Relaxed structures: Fm-3m Ar(111) on P63/mmc WSe2(0001)

3 cells of Ar(111) on 4 of WSe2(0001), with [11-2] along [11-20]; the film is strained by +4.1% and +4.1% in the plane and −3.3% along its normal. The learned potential PET-MAD placed the film on the substrate, for up to three pairs of terminations. DFT then relaxed up to 6 Å on each side of the interface, with the rest of the substrate held and the rest of the film rigid, and the same atoms of each slab alone.

The interface (Ar21Se32W16), relaxed in r2SCAN+rVV10:
69
Lattice="6.5986 0 0 -3.2993 5.7146 0 0 0 60.48" pbc="T T F"
Se 1.656 0.946 7.933
Se 4.955 0.946 7.933
Se 0.006 3.803 7.933
Se 3.306 3.803 7.933
W 0.004 1.898 9.596
W 3.303 1.898 9.596
W -1.646 4.755 9.596
W 1.653 4.755 9.596
Se 1.653 0.945 11.257
Se 4.953 0.945 11.257
Se 0.004 3.803 11.257
Se 3.303 3.803 11.257
Se 0 1.905 14.573
Se 3.299 1.905 14.573
Se -1.65 4.762 14.573
Se 1.65 4.762 14.573
W 1.65 0.952 16.239
W 4.949 0.952 16.239
W 0 3.81 16.239
W 3.299 3.81 16.239
Se 0 1.905 17.905
Se 3.299 1.905 17.905
Se -1.65 4.762 17.905
Se 1.65 4.762 17.905
Se 1.65 0.952 21.114
Se 4.949 0.952 21.114
Se 0 3.81 21.114
Se 3.299 3.81 21.114
W 0 1.905 22.781
W 3.299 1.905 22.781
W -1.65 4.762 22.781
W 1.65 4.762 22.781
Se 1.65 0.952 24.447
Se 4.949 0.952 24.447
Se 0 3.81 24.447
Se 3.299 3.81 24.447
Se -0.005 1.923 27.759
Se 3.295 1.926 27.76
Se -1.653 4.781 27.76
Se 1.645 4.781 27.759
W 1.646 0.972 29.426
W 4.944 0.971 29.426
W -0.004 3.829 29.427
W 3.295 3.831 29.427
Se -0.005 1.922 31.091
Se 3.294 1.927 31.091
Se -1.652 4.782 31.093
Se 1.644 4.782 31.094
Ar 3.464 4.816 34.721
Ar 3.488 0.964 34.77
Ar 0.188 2.954 34.768
Ar 5.718 1.017 37.727
Ar 2.432 2.919 37.725
Ar -0.891 4.838 37.742
Ar 3.546 1.07 40.694
Ar 0.247 2.975 40.694
Ar 3.546 4.88 40.694
Ar 5.745 1.07 43.583
Ar 2.446 2.975 43.583
Ar -0.853 4.88 43.583
Ar 1.346 1.07 46.472
Ar 4.646 2.975 46.472
Ar 1.346 4.88 46.472
Ar 3.531 1.036 49.518
Ar 0.232 2.941 49.518
Ar 3.531 4.846 49.518
Ar 5.734 1.041 52.518
Ar 2.435 2.946 52.518
Ar -0.864 4.851 52.518

The strained slab of Fm-3m Ar(111) alone (Ar21), relaxed in r2SCAN+rVV10:
21
Lattice="6.5986 0 0 -3.2993 5.7146 0 0 0 32" pbc="T T F"
Ar 3.545 1.046 7.1
Ar 0.227 2.953 7.113
Ar 3.541 4.849 7.092
Ar 5.744 1.024 10.074
Ar 2.433 2.944 10.069
Ar -0.858 4.837 10.088
Ar 3.563 1.101 13.084
Ar 0.264 3.006 13.084
Ar 3.563 4.911 13.084
Ar 5.763 1.101 15.973
Ar 2.463 3.006 15.973
Ar -0.836 4.911 15.973
Ar 1.363 1.101 18.862
Ar 4.663 3.006 18.862
Ar 1.363 4.911 18.862
Ar 3.548 1.067 21.908
Ar 0.249 2.972 21.908
Ar 3.548 4.877 21.908
Ar 5.751 1.072 24.908
Ar 2.452 2.977 24.908
Ar -0.847 4.881 24.908
